Relaxed structures: R-3m RbLuSe2(10-14) on P42/mnm TiO2(100)

3 cells of RbLuSe2(10-14) on 8 of TiO2(100), with [20-2-1] along [010]; the film is strained by −0.4% and −4.1% in the plane and +0.6% along its normal. The learned potential PET-MAD placed the film on the substrate, for up to three pairs of terminations. DFT then relaxed up to 6 Å on each side of the interface, with the rest of the substrate held and the rest of the film rigid, and the same atoms of each slab alone.

The interface (18 Lu, 128 O, 18 Rb, 36 Se and 64 Ti atoms), relaxed in r2SCAN+rVV10:
264
Lattice="0 9.175 0 -11.8296 0 0 0 0 50.4" pbc="T T F"
O -8.874 1.715 7.243
O -5.917 1.715 7.243
O -2.959 1.715 7.243
O -0.002 1.715 7.243
O -8.874 6.302 7.243
O -5.917 6.302 7.243
O -2.959 6.302 7.243
O -0.002 6.302 7.243
Ti -10.354 2.211 8.218
Ti -7.397 2.211 8.218
Ti -4.44 2.211 8.218
Ti -1.482 2.211 8.218
Ti -10.354 6.798 8.218
Ti -7.397 6.798 8.218
Ti -4.44 6.798 8.218
Ti -1.482 6.798 8.218
O -11.827 3.413 9
O -8.87 3.413 9
O -5.912 3.413 9
O -2.955 3.413 9
O -11.827 8 9
O -8.87 8 9
O -5.912 8 9
O -2.955 8 9
O -10.35 1.005 9.586
O -7.393 1.005 9.586
O -4.435 1.005 9.586
O -1.478 1.005 9.586
O -10.35 5.592 9.586
O -7.393 5.592 9.586
O -4.435 5.592 9.586
O -1.478 5.592 9.586
Ti -8.882 4.555 10.46
Ti -5.925 4.555 10.46
Ti -2.967 4.555 10.46
Ti -0.01 4.555 10.46
Ti -8.882 9.142 10.46
Ti -5.925 9.142 10.46
Ti -2.967 9.142 10.46
Ti -0.01 9.142 10.46
O -10.352 3.74 11.354
O -7.394 3.74 11.354
O -4.437 3.74 11.354
O -1.479 3.74 11.354
O -10.352 8.327 11.354
O -7.394 8.327 11.354
O -4.437 8.327 11.354
O -1.479 8.327 11.354
O -8.872 1.45 11.868
O -5.914 1.45 11.868
O -2.957 1.45 11.868
O 0 1.45 11.868
O -8.872 6.037 11.868
O -5.914 6.037 11.868
O -2.957 6.037 11.868
O 0 6.037 11.868
Ti -10.351 2.294 12.773
Ti -7.394 2.294 12.773
Ti -4.436 2.294 12.773
Ti -1.479 2.294 12.773
Ti -10.351 6.881 12.773
Ti -7.394 6.881 12.773
Ti -4.436 6.881 12.773
Ti -1.479 6.881 12.773
O -8.872 3.192 13.671
O -5.915 3.192 13.671
O -2.957 3.192 13.671
O 0 3.192 13.671
O -8.872 7.779 13.671
O -5.915 7.779 13.671
O -2.957 7.779 13.671
O 0 7.779 13.671
O -10.351 0.898 14.169
O -7.394 0.898 14.169
O -4.436 0.898 14.169
O -1.479 0.898 14.169
O -10.351 5.485 14.169
O -7.394 5.485 14.169
O -4.436 5.485 14.169
O -1.479 5.485 14.169
Ti -8.872 0 15.067
Ti -5.915 0 15.067
Ti -2.957 0 15.067
Ti 0 0 15.067
Ti -8.872 4.588 15.067
Ti -5.915 4.588 15.067
Ti -2.957 4.588 15.067
Ti 0 4.588 15.067
O -10.351 3.689 15.965
O -7.394 3.689 15.965
O -4.436 3.689 15.965
O -1.479 3.689 15.965
O -10.351 8.277 15.965
O -7.394 8.277 15.965
O -4.436 8.277 15.965
O -1.479 8.277 15.965
O -8.872 1.396 16.463
O -5.915 1.396 16.463
O -2.957 1.396 16.463
O 0 1.396 16.463
O -8.872 5.983 16.463
O -5.915 5.983 16.463
O -2.957 5.983 16.463
O 0 5.983 16.463
Ti -10.351 2.294 17.36
Ti -7.394 2.294 17.36
Ti -4.436 2.294 17.36
Ti -1.479 2.294 17.36
Ti -10.351 6.881 17.36
Ti -7.394 6.881 17.36
Ti -4.436 6.881 17.36
Ti -1.479 6.881 17.36
O -8.872 3.192 18.258
O -5.915 3.192 18.258
O -2.957 3.192 18.258
O 0 3.192 18.258
O -8.872 7.779 18.258
O -5.915 7.779 18.258
O -2.957 7.779 18.258
O 0 7.779 18.258
O -10.351 0.898 18.756
O -7.394 0.898 18.756
O -4.436 0.898 18.756
O -1.479 0.898 18.756
O -10.351 5.485 18.756
O -7.394 5.485 18.756
O -4.436 5.485 18.756
O -1.479 5.485 18.756
Ti -8.872 0 19.654
Ti -5.915 0 19.654
Ti -2.957 0 19.654
Ti 0 0 19.654
Ti -8.872 4.588 19.654
Ti -5.915 4.588 19.654
Ti -2.957 4.588 19.654
Ti 0 4.588 19.654
O -10.362 3.69 20.525
O -7.383 3.692 20.527
O -10.356 8.294 20.516
O -7.39 8.296 20.517
O -4.433 8.318 20.547
O -1.482 8.315 20.545
O -4.432 3.721 20.567
O -1.484 3.719 20.566
O -8.872 1.391 21.061
O -5.891 1.415 21.097
O -2.958 1.435 21.128
O -0.025 1.415 21.093
O -8.872 5.96 21.088
O -5.891 6.008 21.079
O -2.958 6.026 21.121
O -0.026 6 21.073
Ti -10.36 2.237 21.933
Ti -7.385 2.237 21.936
Ti -10.407 6.865 21.862
Ti -7.308 6.893 21.892
Ti -4.433 2.251 22.022
Ti -1.485 2.254 22.014
Ti -1.543 6.938 22.05
Ti -4.39 6.965 22.08
O -8.874 3.305 22.697
O -8.876 7.882 22.682
O -11.803 3.308 22.839
O -5.942 3.311 22.846
O -5.916 7.921 22.795
O -2.955 7.91 22.849
O -0.001 7.914 22.781
O -2.955 3.333 22.922
O -10.332 1.073 23.393
O -7.421 1.077 23.4
O -10.401 5.722 23.408
O -7.341 5.719 23.415
O -4.44 1.148 23.502
O -1.477 1.14 23.494
O -4.422 5.652 23.52
O -1.489 5.65 23.513
Ti -8.873 4.632 23.915
Ti -8.88 9.016 24.063
Ti -11.769 4.518 24.194
Ti -5.971 4.516 24.204
Ti -2.952 4.539 24.271
Ti -11.776 9.104 24.271
Ti -5.985 9.162 24.358
Ti -2.952 0.156 24.544
O -10.305 8.279 24.99
O -7.452 8.273 24.988
O -7.567 3.949 25.088
O -10.181 3.952 25.086
O -4.474 8.42 25.088
O -1.444 8.404 25.078
O -4.535 3.921 25.251
O -1.362 3.921 25.252
Se -10.922 1.432 26.841
Se -6.728 1.421 26.762
Se -2.931 1.404 26.802
Lu -8.86 3.39 26.911
Lu -4.887 3.377 27.371
Lu -0.957 3.368 27.367
Rb -8.846 7.895 27.396
Rb -4.941 7.857 27.613
Rb -0.9 7.873 27.597
Se -10.83 5.271 27.667
Se -6.859 5.26 27.662
Se -2.924 5.297 27.684
Se -8.84 3.128 30.007
Se -4.882 3.118 30.178
Se -0.977 3.122 30.18
Rb -10.798 0.504 30.363
Rb -6.891 0.499 30.357
Rb -2.926 0.466 30.416
Lu -10.79 5.046 30.447
Lu -6.896 5.046 30.446
Lu -2.927 5.084 30.481
Se -8.843 7.006 30.699
Se -4.912 7 30.746
Se -0.945 7.001 30.742
Se -10.815 4.957 33.278
Se -6.872 4.957 33.278
Se -2.929 4.957 33.278
Rb -8.844 2.31 33.516
Rb -4.901 2.31 33.516
Rb -0.958 2.31 33.516
Lu -8.844 6.898 33.516
Lu -4.9 6.898 33.516
Lu -0.957 6.898 33.516
Se -10.815 8.839 33.754
Se -6.872 8.839 33.754
Se -2.929 8.839 33.754
Se -8.843 6.786 36.347
Se -4.9 6.786 36.347
Se -0.957 6.786 36.347
Rb -10.816 4.139 36.585
Rb -6.873 4.139 36.585
Rb -2.929 4.139 36.585
Lu -10.815 8.727 36.585
Lu -6.872 8.727 36.585
Lu -2.929 8.727 36.585
Se -8.844 1.493 36.823
Se -4.9 1.493 36.823
Se -0.957 1.493 36.823
Se -10.814 8.613 39.457
Se -6.871 8.613 39.457
Se -2.928 8.613 39.457
Lu -8.843 1.353 39.674
Lu -4.9 1.353 39.674
Lu -0.957 1.353 39.674
Rb -8.839 6.02 39.719
Rb -4.896 6.02 39.719
Rb -0.953 6.02 39.719
Se -10.812 3.346 39.761
Se -6.869 3.346 39.761
Se -2.926 3.346 39.761
Se -8.84 1.394 42.512
Se -4.896 1.394 42.512
Se -0.953 1.394 42.512
Lu -10.812 3.385 42.461
Lu -6.869 3.385 42.461
Lu -2.926 3.385 42.461
Se -8.838 5.177 43.012
Se -4.895 5.177 43.012
Se -0.952 5.177 43.012
Rb -10.806 7.906 43.058
Rb -6.862 7.906 43.058
Rb -2.919 7.906 43.058

The strained slab of R-3m RbLuSe2(10-14) alone (18 Lu, 18 Rb and 36 Se atoms), relaxed in r2SCAN+rVV10:
72
Lattice="0 9.175 0 -11.8296 0 0 0 0 30.24" pbc="T T F"
Rb -8.845 7.797 7.103
Se -10.819 1.372 7.197
Se -6.876 1.372 7.198
Se -2.933 1.373 7.202
Rb -4.898 7.801 7.163
Rb -0.965 7.8 7.158
Se -10.819 5.126 7.699
Se -6.877 5.125 7.699
Se -2.933 5.123 7.701
Lu -8.848 3.159 7.757
Lu -4.905 3.16 7.758
Lu -0.961 3.16 7.757
Se -8.848 3.186 10.441
Se -4.906 3.186 10.441
Se -0.961 3.186 10.441
Rb -10.82 0.498 10.496
Rb -6.877 0.499 10.498
Rb -2.933 0.502 10.506
Lu -10.82 5.164 10.542
Lu -6.878 5.164 10.542
Lu -2.934 5.162 10.543
Se -8.849 7.066 10.748
Se -4.905 7.066 10.749
Se -0.963 7.066 10.748
Se -10.821 5.028 13.375
Se -6.878 5.028 13.375
Se -2.935 5.028 13.375
Rb -8.851 2.382 13.613
Rb -4.907 2.382 13.613
Rb -0.964 2.382 13.613
Lu -8.85 6.969 13.613
Lu -4.907 6.969 13.613
Lu -0.964 6.969 13.613
Se -10.822 8.911 13.852
Se -6.878 8.911 13.852
Se -2.935 8.911 13.852
Se -8.85 6.857 16.444
Se -4.907 6.857 16.444
Se -0.963 6.857 16.444
Rb -10.822 4.211 16.682
Rb -6.879 4.211 16.682
Rb -2.936 4.211 16.682
Lu -10.822 8.798 16.682
Lu -6.878 8.798 16.682
Lu -2.935 8.798 16.682
Se -8.85 1.565 16.921
Se -4.907 1.565 16.921
Se -0.964 1.565 16.921
Se -10.82 8.684 19.554
Se -6.877 8.684 19.554
Se -2.934 8.684 19.554
Lu -8.849 1.424 19.771
Lu -4.906 1.424 19.771
Lu -0.963 1.424 19.771
Rb -8.845 6.091 19.816
Rb -4.902 6.091 19.816
Rb -0.959 6.091 19.816
Se -10.818 3.418 19.858
Se -6.875 3.418 19.858
Se -2.932 3.418 19.858
Se -8.846 1.465 22.609
Se -4.903 1.465 22.609
Se -0.96 1.465 22.609
Lu -10.819 3.456 22.558
Lu -6.875 3.456 22.558
Lu -2.932 3.456 22.558
Se -8.845 5.248 23.109
Se -4.902 5.248 23.109
Se -0.958 5.248 23.109
Rb -10.812 7.978 23.155
Rb -6.868 7.978 23.155
Rb -2.925 7.978 23.155
